Relaxed structures: P63/mmc Zr(10-10) on P63/mmc Ti2AlN(10-10)

5 cells of Zr(10-10) on 2 of Ti2AlN(10-10), with [1-21-3] along [1-210]; the film is strained by +0.6% and −3.2% in the plane and +1.1% along its normal. The learned potential PET-MAD placed the film on the substrate, for up to three pairs of terminations. DFT then relaxed up to 6 Å on each side of the interface, with the rest of the substrate held and the rest of the film rigid, and the same atoms of each slab alone.

The interface (Al20N20Ti40Zr50), relaxed in r2SCAN+rVV10:
130
Lattice="-5.9503 0 0 -2.9751 -13.6051 0 0 0 40.32" pbc="T T F"
Al -5.948 -3.404 7.092
Al -2.973 -3.404 7.092
Ti -4.46 -5.662 7.823
Ti -1.485 -5.662 7.823
Ti -4.458 -1.148 7.826
Ti -1.483 -1.148 7.826
N -5.949 -13.559 8.45
N -2.974 -13.559 8.45
N -5.948 -6.854 8.451
N -2.973 -6.854 8.451
Ti -7.437 -12.463 9.364
Ti -4.462 -12.463 9.364
Ti -7.435 -7.946 9.364
Ti -4.459 -7.946 9.364
Al -4.462 -3.401 9.471
Al -1.487 -3.401 9.471
Al -5.947 -10.203 10.25
Al -2.972 -10.203 10.25
Ti -5.95 -5.646 10.251
Ti -2.975 -5.646 10.251
Ti -5.95 -1.158 10.252
Ti -2.975 -1.158 10.252
N -7.437 -13.589 11.093
N -4.462 -13.589 11.093
N -7.437 -6.82 11.092
N -4.462 -6.82 11.092
Ti -5.95 -12.442 11.959
Ti -2.974 -12.442 11.959
Ti -5.949 -7.965 11.958
Ti -2.974 -7.965 11.958
Al -5.95 -3.401 11.958
Al -2.975 -3.401 11.958
Al -7.438 -10.204 12.8
Al -4.463 -10.204 12.8
Ti -4.463 -5.633 12.8
Ti -1.488 -5.633 12.8
Ti -4.463 -1.17 12.8
Ti -1.488 -1.17 12.8
N -5.95 -6.803 13.659
N -2.975 -6.803 13.659
N -2.975 0 13.659
N 0 0 13.659
Ti -7.434 -12.454 14.52
Ti -4.462 -12.451 14.519
Ti -7.438 -7.956 14.519
Ti -4.466 -7.954 14.52
Al -4.462 -3.401 14.527
Al -1.487 -3.401 14.55
Al -5.95 -10.204 15.282
Al -2.975 -10.204 15.263
Ti -5.958 -5.623 15.38
Ti -2.972 -5.621 15.376
Ti -5.953 -1.183 15.376
Ti -2.966 -1.179 15.38
N -1.487 -6.751 16.232
N -1.487 -0.052 16.232
N -4.471 -6.726 16.252
N -4.454 -0.077 16.251
Ti -2.966 -12.484 17.036
Ti -2.983 -7.924 17.036
Ti -5.944 -12.457 17.053
Ti -5.955 -7.951 17.053
Al -5.983 -3.398 17.179
Al -2.943 -3.405 17.176
Al -7.485 -10.205 17.605
Al -4.415 -10.203 17.606
Ti -1.487 -5.651 18.052
Ti -4.477 -5.599 18.057
Ti -4.446 -1.204 18.056
Ti -1.488 -1.152 18.051
N -2.975 -13.601 18.807
N -2.975 -6.809 18.808
N -5.963 -6.779 18.858
N -2.961 -0.024 18.857
Ti -7.421 -12.416 19.434
Ti -4.478 -7.994 19.434
Ti -4.465 -12.361 19.494
Ti -7.433 -8.047 19.494
Al -5.95 -10.205 19.81
Al -2.974 -10.205 19.985
Zr -1.502 -3.402 20.146
Zr -3.018 -5.921 20.878
Zr -5.906 -0.89 20.874
Zr -6.03 -5.928 21.067
Zr -2.895 -0.875 21.068
Zr -7.287 -11.32 21.982
Zr -4.613 -9.093 21.983
Zr -4.464 -3.405 22.061
Zr -4.242 -12.142 22.295
Zr -7.657 -8.272 22.295
Zr -2.072 -4.797 23.505
Zr -0.902 -2.007 23.502
Zr -7.677 -13.328 23.883
Zr -4.216 -7.087 23.887
Zr -5.948 -10.208 24.213
Zr -2.974 -10.208 24.676
Zr -5.282 -4.592 24.871
Zr -3.64 -2.217 24.87
Zr -4.776 -13.011 25.022
Zr -7.118 -7.402 25.019
Zr -6.841 -11.568 26.755
Zr -5.056 -8.847 26.755
Zr -3.271 -6.126 26.755
Zr -1.486 -3.405 26.755
Zr -5.651 -0.684 26.755
Zr -3.866 -11.567 27.704
Zr -2.081 -8.846 27.704
Zr -6.246 -6.125 27.704
Zr -4.461 -3.404 27.704
Zr -2.676 -0.683 27.704
Zr -7.735 -12.93 29.558
Zr -5.95 -10.209 29.558
Zr -4.165 -7.488 29.558
Zr -2.38 -4.767 29.558
Zr -0.595 -2.046 29.558
Zr -4.76 -12.928 30.499
Zr -2.974 -10.207 30.499
Zr -7.14 -7.486 30.499
Zr -5.355 -4.765 30.499
Zr -3.569 -2.044 30.499
Zr -6.844 -11.579 32.32
Zr -5.059 -8.858 32.32
Zr -3.274 -6.137 32.32
Zr -1.489 -3.416 32.32
Zr -5.654 -0.695 32.32
Zr -3.871 -11.572 33.259
Zr -2.086 -8.851 33.259
Zr -6.251 -6.13 33.259
Zr -4.466 -3.409 33.259
Zr -2.681 -0.688 33.259

The strained slab of P63/mmc Zr(10-10) alone (Zr50), relaxed in r2SCAN+rVV10:
50
Lattice="-5.9503 0 0 -2.9751 -13.6051 0 0 0 25.6" pbc="T T F"
Zr -5.663 -0.68 6.746
Zr -6.838 -11.539 6.751
Zr -5.063 -8.833 6.751
Zr -3.276 -6.114 6.75
Zr -1.482 -3.377 6.753
Zr -3.856 -11.547 7.65
Zr -2.078 -8.822 7.646
Zr -4.451 -3.383 7.646
Zr -2.676 -0.657 7.648
Zr -6.241 -6.102 7.651
Zr -7.742 -12.935 9.508
Zr -5.956 -10.215 9.507
Zr -4.172 -7.494 9.507
Zr -2.386 -4.772 9.508
Zr -0.601 -2.053 9.506
Zr -4.763 -12.935 10.474
Zr -2.978 -10.213 10.475
Zr -7.144 -7.492 10.474
Zr -5.358 -4.771 10.475
Zr -3.574 -2.049 10.474
Zr -6.85 -11.577 12.331
Zr -5.065 -8.856 12.331
Zr -3.28 -6.135 12.331
Zr -1.495 -3.414 12.331
Zr -5.66 -0.693 12.331
Zr -3.875 -11.577 13.28
Zr -2.09 -8.856 13.28
Zr -6.255 -6.135 13.28
Zr -4.47 -3.414 13.28
Zr -2.685 -0.693 13.28
Zr -7.744 -12.939 15.134
Zr -5.959 -10.218 15.134
Zr -4.173 -7.497 15.134
Zr -2.388 -4.776 15.134
Zr -0.603 -2.055 15.134
Zr -4.768 -12.937 16.076
Zr -2.983 -10.216 16.076
Zr -7.148 -7.495 16.076
Zr -5.363 -4.774 16.076
Zr -3.578 -2.053 16.076
Zr -6.853 -11.588 17.896
Zr -5.068 -8.867 17.896
Zr -3.283 -6.146 17.896
Zr -1.498 -3.425 17.896
Zr -5.663 -0.704 17.896
Zr -3.879 -11.582 18.835
Zr -2.094 -8.861 18.835
Zr -6.259 -6.14 18.835
Zr -4.474 -3.419 18.835
Zr -2.689 -0.698 18.835
